Relaxed structures: P-3m1 ZrTe2(0001) on Fm-3m LiI(110)

11 cells of ZrTe2(0001) on 6 of LiI(110), with [5-4-10] along [1-1-1]; the film is strained by +3.1% and −3.3% in the plane and +0.1% along its normal. The learned potential PET-MAD placed the film on the substrate, for up to three pairs of terminations. DFT then relaxed up to 6 Å on each side of the interface, with the rest of the substrate held and the rest of the film rigid, and the same atoms of each slab alone.

The strained slab of P-3m1 ZrTe2(0001) alone (44 Te and 22 Zr atoms), relaxed in r2SCAN+rVV10:
66
Lattice="8.443 5.9701 0 -8.443 11.9402 0 0 0 24" pbc="T T F"
Te -0.706 4.343 6.841
Te 3.129 5.429 6.841
Te 6.967 6.513 6.84
Te -3.779 7.056 6.841
Te 0.06 8.141 6.841
Te 3.898 9.229 6.842
Te -6.849 9.77 6.84
Te -3.01 10.855 6.84
Te 0.827 11.941 6.842
Te -6.08 13.571 6.84
Te -2.244 14.654 6.84
Zr 1.559 3.774 8.613
Zr 5.396 4.86 8.611
Zr -1.512 6.492 8.612
Zr 2.33 7.573 8.614
Zr 6.166 8.662 8.611
Zr -4.585 9.202 8.611
Zr -0.743 10.287 8.611
Zr 3.093 11.372 8.614
Zr -7.653 11.915 8.61
Zr -3.816 13 8.61
Zr 0.021 14.085 8.612
Te -0.013 2.148 10.377
Te 3.825 3.232 10.377
Te -3.084 4.86 10.378
Te 0.753 5.947 10.377
Te 4.594 7.031 10.377
Te -2.317 8.66 10.377
Te 1.521 9.747 10.379
Te -5.386 11.375 10.377
Te -1.549 12.459 10.377
Te 2.288 13.545 10.378
Te -0.781 16.259 10.377
Te -0.821 4.298 13.625
Te 3.017 5.384 13.625
Te 6.854 6.47 13.625
Te -3.891 7.012 13.625
Te -0.054 8.098 13.625
Te 3.784 9.183 13.625
Te -3.124 10.811 13.625
Te 0.714 11.897 13.625
Te -6.194 13.525 13.625
Te -2.356 14.611 13.625
Te 1.482 15.696 13.625
Zr 1.442 3.733 15.389
Zr 5.279 4.819 15.389
Zr -1.628 6.447 15.389
Zr 2.209 7.532 15.389
Zr 6.047 8.618 15.389
Zr -4.699 9.161 15.389
Zr -0.861 10.246 15.389
Zr 2.977 11.332 15.389
Zr -7.769 11.874 15.389
Zr -3.931 12.96 15.389
Zr -0.093 14.045 15.389
Te -0.131 2.099 17.16
Te 3.707 3.185 17.16
Te -3.201 4.813 17.16
Te 0.637 5.899 17.16
Te 4.475 6.984 17.16
Te -2.433 8.612 17.16
Te 1.405 9.698 17.16
Te -5.503 11.326 17.16
Te -1.666 12.411 17.16
Te 2.172 13.497 17.16
Te -0.898 16.211 17.16
